Relaxed structures from a DFT study of CH4 adsorbed on Ge(100)-(2×1), with one OH and one H on each dimer, and every OH on the same side of the row

They can include metastable forms and reference structures, such as a clean host or a free molecule. Learned potentials proposed many of the starting structures, and made any amorphous part.

A slab (CGe56H28O4), relaxed in r2SCAN+rVV10 with the first 32 atoms held:
89
Lattice="11.3135 0 0 0 11.3135 0 0 0 28" pbc="T T F"
H 3.679 0.85 5.012
H 9.329 0.845 5
H 4.81 1.982 5.005
H 10.466 1.981 5.005
H 0.845 3.673 5
H 6.507 3.678 5.011
H 1.98 4.81 5.005
H 7.639 4.811 5.005
H 3.673 6.502 5
H 9.335 6.507 5.012
H 4.809 7.638 5.005
H 10.467 7.639 5.005
H 0.85 9.335 5.012
H 6.502 9.33 5
H 1.982 10.467 5.005
H 7.637 10.466 5.005
Ge 2.828 0 5.94
Ge 8.485 0 5.94
Ge 0 2.828 5.94
Ge 5.657 2.828 5.94
Ge 2.828 5.657 5.94
Ge 8.485 5.657 5.94
Ge 0 8.485 5.94
Ge 5.657 8.485 5.94
Ge 1.414 1.414 7.354
Ge 7.071 1.414 7.354
Ge 4.243 4.243 7.354
Ge 9.899 4.243 7.354
Ge 1.414 7.071 7.354
Ge 7.071 7.071 7.354
Ge 4.243 9.899 7.354
Ge 9.899 9.899 7.354
Ge 11.29 0.02 8.761
Ge 8.497 2.804 8.761
Ge 2.81 2.851 8.76
Ge 0.027 5.642 8.759
Ge 5.635 5.676 8.762
Ge 2.844 8.458 8.759
Ge 8.465 8.509 8.76
Ge 5.682 11.3 8.76
Ge 4.257 1.43 10.094
Ge 7.059 4.234 10.097
Ge 9.912 7.084 10.089
Ge 1.406 9.889 10.088
Ge 9.888 1.408 10.248
Ge 1.422 4.249 10.249
Ge 7.074 9.905 10.249
Ge 4.234 7.062 10.251
Ge 8.515 5.635 11.424
Ge 2.86 11.286 11.42
Ge 5.642 2.846 11.505
Ge 11.305 8.499 11.49
Ge 8.479 0.002 11.726
Ge 11.311 2.829 11.678
Ge 2.829 5.654 11.732
Ge 5.653 8.485 11.684
Ge 1.505 1.33 12.913
Ge 7.163 6.991 12.925
Ge 6.99 1.488 13.032
Ge 9.842 4.311 13
Ge 1.335 7.146 13.023
Ge 4.181 9.967 13.007
Ge 4.3 4.184 13.096
Ge 9.956 9.838 13.067
Ge 6.257 5.159 14.246
Ge 0.585 10.813 14.225
Ge 5.132 0.507 14.287
Ge 3.319 2.254 14.261
Ge 7.995 3.341 14.271
Ge 10.796 6.165 14.278
Ge 8.993 7.918 14.253
Ge 2.324 9 14.271
H 5.491 0.118 15.729
H 8.383 2.996 15.717
H 11.155 5.786 15.723
H 2.689 8.656 15.724
O 0.352 0.245 15.857
O 2.719 2.634 15.91
O 6.056 5.911 15.876
O 8.461 8.347 15.912
H 1.996 2.03 16.133
H 7.757 7.744 16.189
H 5.762 5.27 16.534
H 11.227 10.967 16.478
H 5.881 2.858 16.655
H 4.571 3.688 17.528
C 5.51 3.149 17.638
H 6.259 3.755 18.148
H 5.322 2.249 18.218

A slab (CGe56H28O4), relaxed in r2SCAN+rVV10 with the first 32 atoms held:
89
Lattice="11.3135 0 0 0 11.3135 0 0 0 28" pbc="T T F"
H 3.679 0.85 5.012
H 9.329 0.845 5
H 4.81 1.982 5.005
H 10.466 1.981 5.005
H 0.845 3.673 5
H 6.507 3.678 5.011
H 1.98 4.81 5.005
H 7.639 4.811 5.005
H 3.673 6.502 5
H 9.335 6.507 5.012
H 4.809 7.638 5.005
H 10.467 7.639 5.005
H 0.85 9.335 5.012
H 6.502 9.33 5
H 1.982 10.467 5.005
H 7.637 10.466 5.005
Ge 2.828 0 5.94
Ge 8.485 0 5.94
Ge 0 2.828 5.94
Ge 5.657 2.828 5.94
Ge 2.828 5.657 5.94
Ge 8.485 5.657 5.94
Ge 0 8.485 5.94
Ge 5.657 8.485 5.94
Ge 1.414 1.414 7.354
Ge 7.071 1.414 7.354
Ge 4.243 4.243 7.354
Ge 9.899 4.243 7.354
Ge 1.414 7.071 7.354
Ge 7.071 7.071 7.354
Ge 4.243 9.899 7.354
Ge 9.899 9.899 7.354
Ge 11.294 0.022 8.76
Ge 2.806 2.848 8.76
Ge 8.51 2.815 8.759
Ge 0.012 5.633 8.761
Ge 5.637 5.68 8.761
Ge 2.855 8.47 8.759
Ge 8.462 8.504 8.761
Ge 5.672 11.286 8.759
Ge 4.235 1.405 10.089
Ge 7.084 4.258 10.093
Ge 9.888 7.064 10.096
Ge 1.427 9.911 10.09
Ge 9.902 1.419 10.248
Ge 1.406 4.237 10.247
Ge 4.248 7.078 10.251
Ge 7.062 9.89 10.251
Ge 5.686 2.803 11.423
Ge 0.03 8.463 11.427
Ge 2.822 0.012 11.49
Ge 8.473 5.672 11.5
Ge 11.309 2.829 11.72
Ge 2.824 5.659 11.682
Ge 5.654 8.484 11.732
Ge 8.482 11.311 11.685
Ge 4.332 4.161 12.92
Ge 9.989 9.816 12.929
Ge 7.009 1.48 13.004
Ge 9.823 4.316 13.024
Ge 1.351 7.137 13.005
Ge 4.163 9.974 13.031
Ge 1.47 1.353 13.06
Ge 7.124 7.007 13.088
Ge 3.407 2.329 14.224
Ge 9.074 7.981 14.241
Ge 5.15 0.522 14.271
Ge 7.971 3.33 14.278
Ge 6.16 5.072 14.259
Ge 10.812 6.168 14.274
Ge 2.303 8.993 14.279
Ge 0.507 10.752 14.251
H 5.513 0.197 15.728
H 8.326 2.952 15.724
H 11.184 5.821 15.724
H 2.649 8.613 15.726
H 5.749 8.749 15.797
O 3.172 3.061 15.861
O 5.604 5.442 15.926
O 8.877 8.709 15.88
O 11.308 11.203 15.911
H 4.891 4.835 16.169
H 10.616 10.6 16.215
H 8.213 8.26 16.415
H 2.72 2.468 16.471
C 5.761 8.661 16.884
H 6.086 7.657 17.155
H 4.753 8.812 17.265
H 6.423 9.418 17.301

A slab (CGe56H28O4), relaxed in r2SCAN+rVV10 with the first 32 atoms held:
89
Lattice="11.3135 0 0 0 11.3135 0 0 0 28" pbc="T T F"
H 3.679 0.85 5.012
H 9.329 0.845 5
H 4.81 1.982 5.005
H 10.466 1.981 5.005
H 0.845 3.673 5
H 6.507 3.678 5.011
H 1.98 4.81 5.005
H 7.639 4.811 5.005
H 3.673 6.502 5
H 9.335 6.507 5.012
H 4.809 7.638 5.005
H 10.467 7.639 5.005
H 0.85 9.335 5.012
H 6.502 9.33 5
H 1.982 10.467 5.005
H 7.637 10.466 5.005
Ge 2.828 0 5.94
Ge 8.485 0 5.94
Ge 0 2.828 5.94
Ge 5.657 2.828 5.94
Ge 2.828 5.657 5.94
Ge 8.485 5.657 5.94
Ge 0 8.485 5.94
Ge 5.657 8.485 5.94
Ge 1.414 1.414 7.354
Ge 7.071 1.414 7.354
Ge 4.243 4.243 7.354
Ge 9.899 4.243 7.354
Ge 1.414 7.071 7.354
Ge 7.071 7.071 7.354
Ge 4.243 9.899 7.354
Ge 9.899 9.899 7.354
Ge 11.29 0.019 8.761
Ge 8.5 2.801 8.759
Ge 2.809 2.851 8.76
Ge 0.025 5.644 8.759
Ge 5.635 5.676 8.761
Ge 2.84 8.461 8.761
Ge 8.465 8.509 8.761
Ge 5.683 11.299 8.759
Ge 4.256 1.426 10.09
Ge 7.064 4.233 10.09
Ge 9.912 7.086 10.092
Ge 1.403 9.892 10.096
Ge 1.416 4.247 10.247
Ge 4.234 7.065 10.247
Ge 9.89 1.405 10.252
Ge 7.077 9.907 10.25
Ge 8.516 5.632 11.422
Ge 2.858 11.291 11.426
Ge 5.65 2.84 11.491
Ge 11.3 8.501 11.501
Ge 8.483 -0.001 11.734
Ge 11.31 2.826 11.684
Ge 2.824 5.657 11.72
Ge 5.653 8.488 11.681
Ge 1.504 1.33 12.928
Ge 7.161 6.99 12.918
Ge 6.991 1.489 13.032
Ge 9.837 4.308 13.003
Ge 1.337 7.144 13.024
Ge 4.18 9.965 13.004
Ge 4.298 4.181 13.062
Ge 9.953 9.836 13.091
Ge 6.236 5.159 14.223
Ge 0.591 10.809 14.24
Ge 5.131 0.507 14.279
Ge 3.334 2.265 14.251
Ge 7.977 3.352 14.271
Ge 10.799 6.158 14.277
Ge 8.988 7.899 14.26
Ge 2.328 8.995 14.273
H 5.475 0.126 15.726
H 8.34 3.03 15.729
H 11.155 5.78 15.723
H 2.7 8.648 15.723
H 8.603 0.288 15.778
O 0.402 0.226 15.88
O 2.819 2.711 15.911
O 6.004 5.895 15.859
O 8.431 8.262 15.928
H 2.127 2.106 16.212
H 7.714 7.657 16.166
H 11.063 11.083 16.423
H 5.556 5.304 16.473
C 8.593 0.191 16.864
H 8.884 10.49 17.134
H 7.583 0.371 17.227
H 9.268 0.927 17.299

A slab (CGe56H28O4), relaxed in r2SCAN+rVV10 with the first 32 atoms held:
89
Lattice="11.3135 0 0 0 11.3135 0 0 0 28" pbc="T T F"
H 3.679 0.85 5.012
H 9.329 0.845 5
H 4.81 1.982 5.005
H 10.466 1.981 5.005
H 0.845 3.673 5
H 6.507 3.678 5.011
H 1.98 4.81 5.005
H 7.639 4.811 5.005
H 3.673 6.502 5
H 9.335 6.507 5.012
H 4.809 7.638 5.005
H 10.467 7.639 5.005
H 0.85 9.335 5.012
H 6.502 9.33 5
H 1.982 10.467 5.005
H 7.637 10.466 5.005
Ge 2.828 0 5.94
Ge 8.485 0 5.94
Ge 0 2.828 5.94
Ge 5.657 2.828 5.94
Ge 2.828 5.657 5.94
Ge 8.485 5.657 5.94
Ge 0 8.485 5.94
Ge 5.657 8.485 5.94
Ge 1.414 1.414 7.354
Ge 7.071 1.414 7.354
Ge 4.243 4.243 7.354
Ge 9.899 4.243 7.354
Ge 1.414 7.071 7.354
Ge 7.071 7.071 7.354
Ge 4.243 9.899 7.354
Ge 9.899 9.899 7.354
Ge 11.291 0.019 8.76
Ge 8.497 2.805 8.761
Ge 2.809 2.852 8.76
Ge 0.026 5.642 8.759
Ge 5.634 5.676 8.761
Ge 2.844 8.458 8.76
Ge 8.465 8.508 8.761
Ge 5.682 11.3 8.76
Ge 4.256 1.43 10.092
Ge 7.06 4.235 10.096
Ge 9.913 7.083 10.09
Ge 1.407 9.89 10.09
Ge 9.891 1.408 10.247
Ge 7.073 9.904 10.248
Ge 1.42 4.25 10.25
Ge 4.234 7.062 10.252
Ge 8.515 5.635 11.426
Ge 2.859 11.289 11.422
Ge 5.644 2.845 11.5
Ge 11.307 8.497 11.491
Ge 8.48 0.001 11.72
Ge 11.31 2.831 11.681
Ge 2.826 5.656 11.733
Ge 5.653 8.483 11.685
Ge 1.504 1.334 12.919
Ge 7.161 6.987 12.928
Ge 6.994 1.487 13.024
Ge 9.837 4.309 13.004
Ge 1.335 7.146 13.032
Ge 4.18 9.965 13.004
Ge 4.296 4.179 13.09
Ge 9.955 9.838 13.061
Ge 6.248 5.152 14.241
Ge 0.578 10.816 14.223
Ge 5.143 0.502 14.278
Ge 3.332 2.244 14.26
Ge 7.985 3.338 14.273
Ge 10.788 6.164 14.279
Ge 8.992 7.922 14.251
Ge 2.32 9.009 14.271
H 5.498 0.124 15.723
H 8.357 2.991 15.723
H 11.132 5.783 15.726
H 2.683 8.688 15.729
H 2.966 5.955 15.778
O 0.344 0.237 15.859
O 2.777 2.611 15.928
O 6.057 5.88 15.881
O 8.478 8.37 15.911
H 2.062 2.006 16.17
H 7.787 7.765 16.213
H 5.402 5.425 16.422
H 11.206 10.959 16.471
C 2.937 5.859 16.864
H 3.21 4.842 17.139
H 1.924 6.054 17.21
H 3.614 6.586 17.309
